Relaxed structures from a DFT study of an adlayer of CHC on Mo/Si-terminated tetragonal MoSi2(110)

They can include metastable forms and reference structures, such as a clean host or a free molecule. Learned potentials proposed many of the starting structures, and made any amorphous part.

A slab (24 C, 12 H, 28 Mo and 56 Si atoms), relaxed in rev-vdW-DF2 with the first 42 atoms held:
120
Lattice="12.0174 0 0 -6.0044 10.4182 0 0 0 25" pbc="T T F"
Si 10.746 0.245 6
Mo 8.155 0.744 6
Si 5.564 1.243 6
Si 3.021 1.733 6
Mo 0.43 2.232 6
Si 9.857 2.732 6
Si 7.314 3.222 6
Mo 4.723 3.721 6
Si 2.132 4.22 6
Si -0.411 4.71 6
Mo -3.002 5.209 6
Si 6.424 5.708 6
Si 3.881 6.198 6
Mo 1.29 6.697 6
Si -1.301 7.197 6
Si -3.844 7.686 6
Mo 5.583 8.186 6
Si 2.992 8.685 6
Si 0.449 9.175 6
Mo -2.142 9.674 6
Si -4.733 10.173 6
Mo 0 0 8.274
Si 9.426 0.499 8.274
Si 6.884 0.989 8.274
Mo 4.293 1.488 8.274
Si 1.702 1.988 8.274
Si -0.841 2.477 8.274
Mo 8.585 2.977 8.274
Si 5.994 3.476 8.274
Si 3.451 3.966 8.274
Mo 0.86 4.465 8.274
Si -1.731 4.964 8.274
Si 7.744 5.454 8.274
Mo 5.153 5.953 8.274
Si 2.562 6.452 8.274
Si 0.019 6.942 8.274
Mo -2.572 7.441 8.274
Si 6.854 7.941 8.274
Si 4.312 8.431 8.274
Mo 1.721 8.93 8.274
Si -0.871 9.429 8.274
Si -3.413 9.919 8.274
Mo 8.147 0.749 10.548
Si 3.026 1.755 10.539
Mo 0.446 2.237 10.544
Si 9.845 2.746 10.495
Mo 4.722 3.712 10.532
Si -0.394 4.733 10.531
Mo -2.971 5.213 10.466
Mo 1.306 6.688 10.541
Si -1.258 7.205 10.541
Si -3.832 7.672 10.492
Si -4.777 10.158 10.512
Si 10.718 0.205 10.586
Si 5.57 1.26 10.559
Si 7.331 3.227 10.566
Si 2.148 4.225 10.552
Si 6.449 5.654 10.564
Si 3.87 6.191 10.562
Mo 5.578 8.183 10.565
Si 2.991 8.673 10.581
Si 0.446 9.193 10.556
Mo -2.147 9.646 10.553
Si -0.993 2.207 12.564
Si -1.884 5.158 12.64
Si 6.863 7.555 12.622
Si -3.431 10.214 12.569
Si 6.077 3.551 12.719
Mo 1.684 8.916 12.746
Mo 4.287 1.523 12.786
Mo 8.659 3.02 12.792
Mo 0.8 4.491 12.818
Mo 5.117 5.9 12.768
Mo 0.096 0.036 12.872
Si 3.466 3.984 12.895
Si 2.561 6.483 12.908
Mo -2.568 7.493 12.89
Si -0.826 9.415 12.921
Si 9.323 0.511 12.962
Si 6.807 0.969 12.973
Si 1.692 2.075 12.968
Si 0.005 6.985 12.967
Si 4.261 8.293 13.041
C -1.343 3.69 13.723
Si 7.699 5.404 13.65
C -4.385 8.925 13.665
C 10.349 0.044 14.444
C 4.564 0.233 14.465
C 7.484 1.759 14.478
C 4.122 2.835 14.473
C -0.265 3.828 14.529
C 1.708 5.483 14.456
C -3.512 8.369 14.549
C 4.94 9.25 14.516
C 0.885 1.065 14.587
C -1.367 7.014 14.559
C 5.005 6.17 14.841
C 1.758 8.975 14.84
C 8.259 2.565 15.058
H 5.517 8.825 15.344
C 7.863 5.486 15.482
C -1.164 10.118 15.548
C 4.042 3.322 15.608
H -0.075 3.676 15.592
C 2.093 5.896 15.559
C -0.8 6.824 15.641
H -3.354 8.432 15.624
C 1.398 1.363 15.672
H 8.683 3.033 15.932
C 4.993 6.4 16.051
C 1.869 9.058 16.064
H -0.839 9.631 16.445
H 4.096 3.88 16.521
H 2.452 6.312 16.477
H 1.885 1.659 16.58
H -0.263 6.665 16.553
C 8.198 5.515 16.656
H 5.047 6.572 17.108
H 2.014 9.182 17.119
H 8.442 5.547 17.698

A slab (28 Mo and 56 Si atoms), relaxed in rev-vdW-DF2 with the first 42 atoms held:
84
Lattice="12.0174 0 0 -6.0044 10.4182 0 0 0 25" pbc="T T F"
Si 10.746 0.245 6
Mo 8.155 0.744 6
Si 5.564 1.243 6
Si 3.021 1.733 6
Mo 0.43 2.232 6
Si 9.857 2.732 6
Si 7.314 3.222 6
Mo 4.723 3.721 6
Si 2.132 4.22 6
Si -0.411 4.71 6
Mo -3.002 5.209 6
Si 6.424 5.708 6
Si 3.881 6.198 6
Mo 1.29 6.697 6
Si -1.301 7.197 6
Si -3.844 7.686 6
Mo 5.583 8.186 6
Si 2.992 8.685 6
Si 0.449 9.175 6
Mo -2.142 9.674 6
Si -4.733 10.173 6
Mo 0 0 8.274
Si 9.426 0.499 8.274
Si 6.884 0.989 8.274
Mo 4.293 1.488 8.274
Si 1.702 1.988 8.274
Si -0.841 2.477 8.274
Mo 8.585 2.977 8.274
Si 5.994 3.476 8.274
Si 3.451 3.966 8.274
Mo 0.86 4.465 8.274
Si -1.731 4.964 8.274
Si 7.744 5.454 8.274
Mo 5.153 5.953 8.274
Si 2.562 6.452 8.274
Si 0.019 6.942 8.274
Mo -2.572 7.441 8.274
Si 6.854 7.941 8.274
Si 4.312 8.431 8.274
Mo 1.721 8.93 8.274
Si -0.871 9.429 8.274
Si -3.413 9.919 8.274
Mo 8.155 0.744 10.518
Mo 0.43 2.233 10.518
Mo 4.723 3.72 10.518
Mo -3.002 5.209 10.518
Mo 1.29 6.697 10.518
Mo 5.583 8.185 10.518
Mo -2.142 9.674 10.518
Si 10.746 0.245 10.569
Si 5.564 1.243 10.57
Si 3.021 1.733 10.57
Si 9.857 2.732 10.569
Si 7.314 3.221 10.569
Si 2.132 4.22 10.57
Si -0.411 4.71 10.57
Si 6.424 5.708 10.569
Si 3.881 6.198 10.569
Si -1.301 7.197 10.57
Si -3.844 7.686 10.569
Si 2.992 8.685 10.57
Si 0.449 9.175 10.57
Si -4.733 10.173 10.569
Mo 0 0 12.72
Mo 4.293 1.488 12.723
Mo 8.585 2.976 12.721
Mo 0.86 4.465 12.722
Mo 5.152 5.953 12.721
Mo -2.573 7.441 12.722
Mo 1.721 8.93 12.722
Si 9.402 0.5 12.826
Si 6.909 0.987 12.827
Si 1.677 1.989 12.827
Si -0.817 2.476 12.827
Si 5.969 3.476 12.826
Si 3.476 3.964 12.826
Si -1.756 4.966 12.827
Si 7.768 5.452 12.826
Si 2.538 6.453 12.827
Si 0.044 6.941 12.827
Si 6.829 7.942 12.826
Si 4.337 8.429 12.827
Si -0.896 9.43 12.827
Si -3.389 9.918 12.826
